Relaxed structures: R-3m Ti8C5(01-12) on I41/amd YSi2(001)

2 cells of Ti8C5(01-12) on 5 of YSi2(001), with [20-2-1] along [2-10]; the film is strained by +2.9% and +2.2% in the plane and −2.1% along its normal. The learned potential PET-MAD placed the film on the substrate, for up to three pairs of terminations. DFT then relaxed up to 6 Å on each side of the interface, with the rest of the substrate held and the rest of the film rigid, and the same atoms of each slab alone.

The interface (30 C, 40 Si, 48 Ti and 20 Y atoms), relaxed in r2SCAN+rVV10:
138
Lattice="3.9527 7.9054 0 -7.9054 3.9527 0 0 0 38.4" pbc="T T F"
Si -5.926 3.947 6.58
Si -1.973 3.947 6.58
Si -5.926 7.899 6.58
Si -1.973 7.9 6.58
Si 1.979 7.9 6.58
Y -3.948 1.973 7.676
Y 0.004 1.974 7.676
Y -3.948 5.926 7.676
Y 0.004 5.926 7.676
Y -3.948 9.879 7.676
Si -5.926 3.949 8.868
Si -1.973 3.949 8.868
Si -5.926 7.902 8.868
Si -1.973 7.902 8.868
Si 1.98 7.902 8.868
Si -1.973 1.973 10.117
Si -5.926 5.926 10.117
Si -1.973 5.926 10.117
Si 1.98 5.926 10.117
Si -1.973 9.879 10.117
Y -3.953 3.951 11.308
Y 0 3.952 11.308
Y -3.953 7.904 11.308
Y 0 7.904 11.308
Y 3.953 7.904 11.308
Si -1.976 1.976 12.426
Si -5.929 5.929 12.426
Si -1.976 5.929 12.426
Si 1.976 5.929 12.426
Si -1.976 9.882 12.426
Si -3.953 1.976 13.678
Si 0 1.976 13.678
Si -3.953 5.929 13.678
Si 0 5.929 13.678
Si -3.953 9.882 13.678
Y -5.915 3.959 14.787
Y -2.001 3.953 14.759
Y -5.909 7.894 14.757
Y -1.993 7.883 14.77
Y 1.991 7.9 14.783
Si -3.939 2.022 15.962
Si -3.973 5.908 16.012
Si -3.978 9.808 15.976
Si 0.07 2.161 16.075
Si -0.03 5.681 16.063
Si -7.87 3.971 17.099
Si -0.026 7.848 17.057
Si -3.902 3.979 17.372
Si -4.073 7.835 17.368
Y -1.975 1.943 18.086
Y -1.971 9.849 18.052
Y 1.983 5.969 18.15
Y -1.997 6.044 18.335
Y -5.947 5.765 18.511
Si 0.101 4.072 19.153
Si 0.126 7.812 19.537
Si -0.295 0.174 19.586
Si -4.439 2.905 20.265
Si -3.756 9.735 20.276
Si -1.85 3.758 20.382
C -5.674 5.836 21.175
Ti -0.766 5.888 21.238
C -2.692 6.809 21.235
Ti 0.269 2.584 21.316
Ti -6.509 3.919 21.344
Ti -4.666 7.654 21.288
Ti -1.662 8.617 21.311
C -0.676 0.71 21.406
Ti -2.605 1.59 21.369
Ti -3.732 5.044 21.373
Ti 2.167 6.835 21.437
C 0.265 7.699 21.412
C -2.692 1.822 23.432
Ti -4.584 2.8 23.389
C 0.265 2.814 23.385
Ti -1.746 3.732 23.381
C -3.685 4.845 23.403
Ti -5.63 5.896 23.403
C 2.226 6.773 23.448
Ti -2.788 6.85 23.399
C -4.69 7.782 23.396
C -1.714 8.763 23.384
Ti -3.736 9.665 23.408
Ti -0.784 0.872 23.47
Ti 1.312 4.755 23.451
Ti 0.286 7.84 23.467
Ti -2.745 1.985 25.505
C -4.686 2.862 25.502
Ti 0.202 2.967 25.509
Ti -6.622 3.734 25.518
C -1.723 3.845 25.504
Ti -3.649 4.71 25.505
C 1.241 4.82 25.518
Ti -0.707 5.708 25.532
Ti 2.279 6.67 25.53
Ti -4.714 7.893 25.494
Ti -1.765 8.91 25.506
C -3.694 9.765 25.511
Ti -0.665 0.861 27.626
Ti -4.77 2.926 27.604
C 0.248 2.878 27.621
C -6.673 3.861 27.613
Ti -1.687 3.932 27.603
C -3.703 4.842 27.627
Ti 1.159 4.902 27.604
Ti -5.727 5.766 27.626
C -0.744 5.838 27.613
Ti -2.642 6.79 27.626
C 2.226 6.818 27.627
Ti 0.202 7.742 27.626
C -1.729 8.807 27.621
Ti -3.663 9.861 27.603
C -0.75 0.917 29.71
Ti -2.692 1.799 29.661
Ti 0.275 2.787 29.701
Ti -6.716 3.993 29.704
Ti -3.75 4.975 29.709
C -5.689 5.858 29.712
Ti -0.787 5.97 29.704
C -2.726 6.846 29.71
Ti 2.179 6.951 29.709
Ti -4.668 7.728 29.661
C 0.24 7.834 29.712
Ti -1.702 8.716 29.701
Ti -4.605 2.852 31.688
Ti -1.79 3.79 31.685
Ti 1.324 4.829 31.688
Ti -3.766 9.719 31.685
Ti -0.854 0.979 31.751
C -2.733 1.923 31.81
Ti -5.644 5.968 31.752
Ti -2.83 6.908 31.751
C -4.71 7.851 31.81
Ti 0.285 7.945 31.752
C 0.226 2.926 31.883
C -3.704 4.845 31.88
C 2.225 6.821 31.88
C -1.75 8.855 31.883

The strained slab of R-3m Ti8C5(01-12) alone (30 C and 48 Ti atoms), relaxed in r2SCAN+rVV10:
78
Lattice="3.9527 7.9054 0 -7.9054 3.9527 0 0 0 24" pbc="T T F"
C -0.681 0.798 6.671
C -5.654 5.728 6.671
C -2.657 6.727 6.671
C 0.275 7.704 6.671
Ti -2.628 1.645 6.796
Ti 0.328 2.658 6.831
Ti -6.686 3.939 6.821
Ti -3.707 4.881 6.831
Ti -0.757 5.915 6.821
Ti 2.222 6.858 6.831
Ti -4.604 7.575 6.796
Ti -1.648 8.587 6.831
Ti -4.566 2.746 8.839
C 0.287 2.781 8.832
Ti -1.737 3.688 8.839
Ti 1.363 4.722 8.839
C -3.672 4.778 8.83
C 2.257 6.755 8.831
C -1.689 8.71 8.832
Ti -3.714 9.617 8.839
Ti -0.779 0.851 8.861
C -2.68 1.8 8.858
Ti -5.607 5.83 8.861
Ti -2.756 6.78 8.861
C -4.656 7.729 8.858
Ti 0.322 7.807 8.861
Ti -2.724 1.933 10.935
C -4.668 2.822 10.943
Ti 0.234 2.946 10.942
C -1.701 3.808 10.943
Ti -3.633 4.664 10.944
C 1.261 4.798 10.943
Ti 2.296 6.641 10.944
Ti -4.701 7.862 10.935
Ti -1.743 8.875 10.942
C -3.677 9.737 10.943
Ti -6.609 3.702 10.958
Ti -0.68 5.679 10.958
Ti -4.75 2.892 13.037
C -6.653 3.828 13.047
Ti -1.667 3.899 13.037
Ti 1.179 4.869 13.037
C -0.724 5.805 13.047
Ti -3.644 9.828 13.037
Ti -0.646 0.828 13.059
C 0.267 2.844 13.054
C -3.684 4.809 13.061
Ti -5.707 5.733 13.06
Ti -2.622 6.757 13.059
C 2.245 6.785 13.061
Ti 0.221 7.709 13.06
C -1.709 8.773 13.054
C -0.731 0.883 15.144
Ti -2.672 1.765 15.095
Ti 0.294 2.753 15.135
Ti -6.697 3.96 15.138
Ti -3.73 4.942 15.143
C -5.67 5.825 15.145
Ti -0.768 5.936 15.138
C -2.707 6.813 15.144
Ti 2.199 6.918 15.143
Ti -4.649 7.695 15.095
C 0.259 7.801 15.145
Ti -1.682 8.682 15.135
Ti -4.585 2.819 17.121
Ti -1.77 3.756 17.119
Ti 1.344 4.795 17.121
Ti -3.747 9.685 17.119
Ti -0.834 0.946 17.185
C -2.714 1.889 17.244
Ti -5.625 5.935 17.186
Ti -2.811 6.875 17.185
C -4.69 7.818 17.244
Ti 0.304 7.911 17.186
C 0.246 2.893 17.317
C -3.685 4.811 17.313
C 2.244 6.788 17.313
C -1.731 8.822 17.317

The interface (30 C, 40 Si, 48 Ti and 20 Y atoms), relaxed in r2SCAN+rVV10:
138
Lattice="3.9527 7.9054 0 -7.9054 3.9527 0 0 0 38.4" pbc="T T F"
Si -5.926 3.947 6.563
Si -1.973 3.947 6.563
Si -5.926 7.899 6.563
Si -1.973 7.9 6.563
Si 1.979 7.9 6.563
Y -3.948 1.973 7.659
Y 0.004 1.974 7.659
Y -3.948 5.926 7.659
Y 0.004 5.926 7.659
Y -3.948 9.879 7.659
Si -5.926 3.949 8.851
Si -1.973 3.949 8.851
Si -5.926 7.902 8.851
Si -1.973 7.902 8.851
Si 1.98 7.902 8.851
Si -1.973 1.973 10.1
Si -5.926 5.926 10.1
Si -1.973 5.926 10.1
Si 1.98 5.926 10.1
Si -1.973 9.879 10.1
Y -3.953 3.951 11.291
Y 0 3.952 11.291
Y -3.953 7.904 11.291
Y 0 7.904 11.291
Y 3.953 7.904 11.291
Si -1.976 1.976 12.409
Si -5.929 5.929 12.409
Si -1.976 5.929 12.409
Si 1.976 5.929 12.409
Si -1.976 9.882 12.409
Si -3.953 1.976 13.66
Si 0 1.976 13.66
Si -3.953 5.929 13.66
Si 0 5.929 13.66
Si -3.953 9.882 13.66
Y 1.947 3.934 14.745
Y -5.961 3.954 14.727
Y -1.956 7.904 14.744
Y -1.981 3.961 14.761
Y 1.977 7.919 14.776
Si -3.965 9.816 15.922
Si -0.028 2.016 15.964
Si -0.077 5.926 15.98
Si -3.908 2.292 16.171
Si -3.999 5.326 16.375
Si -3.962 7.687 16.982
Si -7.865 3.977 17.127
Si 0.014 7.962 17.123
Si -0.116 3.945 17.291
Y 2.016 5.884 17.991
Y -2.089 9.811 18.01
Y -6.024 6.089 18.326
Y -1.887 1.809 18.444
Y -1.985 5.923 18.38
Si -3.991 3.848 18.513
Si -3.867 7.92 19.533
Si -0.266 8.311 19.633
Si -4.101 11.371 19.604
Si -5.659 3.95 20.191
Si 0.328 6.036 20.291
C -1.581 2.103 21.18
Ti -3.441 2.987 21.154
Ti -4.514 6.046 21.24
C 1.378 3.067 21.285
Ti -0.671 3.969 21.346
Ti 2.391 4.927 21.29
C -2.656 5.003 21.318
Ti 0.332 1.252 21.381
Ti -1.754 7.02 21.42
C 3.369 6.96 21.398
Ti 1.532 8.068 21.354
C -0.567 8.95 21.401
Ti -2.658 9.819 21.4
C -3.639 7.959 21.459
Ti -1.48 2.13 23.435
Ti 1.272 3.044 23.444
Ti -5.638 4.028 23.438
C -0.607 4.055 23.423
Ti 0.267 5.995 23.417
C 0.4 1.109 23.451
Ti -2.481 5.05 23.451
C -1.605 7.008 23.467
Ti 3.494 7.077 23.462
Ti -3.457 8.031 23.535
Ti -0.699 8.958 23.462
C -2.563 9.973 23.453
Ti 0.499 1.065 25.532
C 1.404 3.079 25.54
Ti -0.53 4.144 25.521
C -2.547 5.041 25.545
C 0.418 6.038 25.541
Ti -1.474 6.977 25.545
Ti -2.502 10.08 25.543
Ti -3.619 3.112 25.565
C -5.513 4.065 25.55
Ti 2.307 5.097 25.559
Ti -4.57 5.951 25.565
C 3.384 7.029 25.55
Ti 1.361 7.934 25.555
C -0.569 9.001 25.553
Ti -1.64 2.058 27.661
C -3.512 3.082 27.651
Ti 1.558 3.124 27.659
Ti -5.377 4.107 27.652
Ti -2.648 5.017 27.653
C 2.416 5.058 27.651
C -4.499 6.046 27.652
Ti 0.552 6.084 27.652
Ti 3.281 6.993 27.653
Ti -3.616 7.987 27.661
C 1.43 8.022 27.652
Ti -0.419 9.053 27.659
Ti 0.389 1.148 29.705
C -1.508 2.102 29.749
Ti -3.413 3.046 29.74
Ti -0.56 4.002 29.706
Ti -4.441 6.131 29.741
Ti -1.588 7.077 29.705
C -3.485 8.031 29.749
Ti 1.488 8.108 29.741
Ti -5.389 8.976 29.74
Ti -2.537 9.931 29.706
C 1.429 3.079 29.757
C -2.485 5.07 29.757
C 3.444 7.047 29.757
C -0.548 9.008 29.757
Ti 1.334 3.048 31.741
Ti -5.612 4.028 31.675
Ti -2.374 5.107 31.742
Ti 0.317 6.004 31.675
Ti -0.642 8.977 31.741
Ti -4.351 11.037 31.742
Ti -1.372 2.148 31.798
Ti -3.348 8.078 31.798
C 0.475 1.11 31.928
C -0.516 4.08 31.927
C -1.501 7.039 31.928
C -2.493 10.009 31.927

The strained slab of R-3m Ti8C5(01-12) alone (30 C and 48 Ti atoms), relaxed in r2SCAN+rVV10:
78
Lattice="3.9527 7.9054 0 -7.9054 3.9527 0 0 0 24" pbc="T T F"
C -1.608 2.072 6.725
C 1.399 3.073 6.671
C -2.642 5.021 6.678
C 3.287 6.997 6.678
C -3.585 8.001 6.725
C -0.577 9.002 6.67
Ti 0.285 1.137 6.801
Ti -3.469 3.005 6.841
Ti -0.656 3.955 6.801
Ti 2.46 4.981 6.841
Ti -4.514 6.137 6.841
Ti -1.692 7.066 6.801
Ti 1.415 8.114 6.841
Ti -2.632 9.884 6.801
C 0.384 1.089 8.843
Ti 1.263 3.029 8.836
Ti -5.666 4.013 8.846
C -0.604 4.053 8.842
Ti -2.474 5.077 8.832
Ti 0.262 5.989 8.846
C -1.593 7.018 8.843
Ti 3.456 7.053 8.833
Ti -0.714 8.958 8.836
C -2.581 9.982 8.842
Ti -1.484 2.113 8.879
Ti -3.46 8.042 8.879
Ti 0.489 1.058 10.935
C 1.392 3.071 10.936
C -5.519 4.062 10.947
Ti -0.539 4.141 10.935
C -2.552 5.051 10.939
C 0.41 6.038 10.947
Ti -1.488 6.987 10.935
C 3.377 7.027 10.939
C -0.584 9.001 10.936
Ti -2.515 10.07 10.935
Ti -3.625 3.118 10.953
Ti 2.304 5.094 10.953
Ti -4.57 5.953 10.953
Ti 1.359 7.93 10.953
C -3.523 3.08 13.042
Ti 1.548 3.123 13.05
Ti -5.387 4.106 13.043
Ti -2.658 5.016 13.044
C 2.406 5.057 13.042
C -4.509 6.045 13.043
Ti 0.542 6.083 13.043
Ti 3.271 6.992 13.044
C 1.42 8.021 13.043
Ti -0.429 9.052 13.05
Ti -1.65 2.057 13.053
Ti -3.626 7.986 13.053
Ti 0.378 1.147 15.096
C -1.518 2.101 15.14
Ti -3.423 3.045 15.131
C 1.418 3.078 15.148
Ti -0.57 4.001 15.097
Ti 2.506 5.022 15.131
C -2.495 5.069 15.149
Ti -4.451 6.13 15.132
C 3.434 7.046 15.149
Ti -1.598 7.076 15.096
C -3.495 8.03 15.14
Ti 1.478 8.107 15.132
C -0.558 9.007 15.148
Ti -2.547 9.93 15.097
Ti 1.324 3.047 17.132
Ti -5.622 4.027 17.066
Ti -2.384 5.106 17.133
Ti 0.307 6.003 17.066
Ti -0.653 8.976 17.132
Ti -4.361 11.035 17.133
Ti -1.382 2.147 17.189
Ti -3.358 8.076 17.189
C 0.465 1.109 17.319
C -0.527 4.079 17.318
C -1.511 7.038 17.319
C -2.503 10.008 17.318
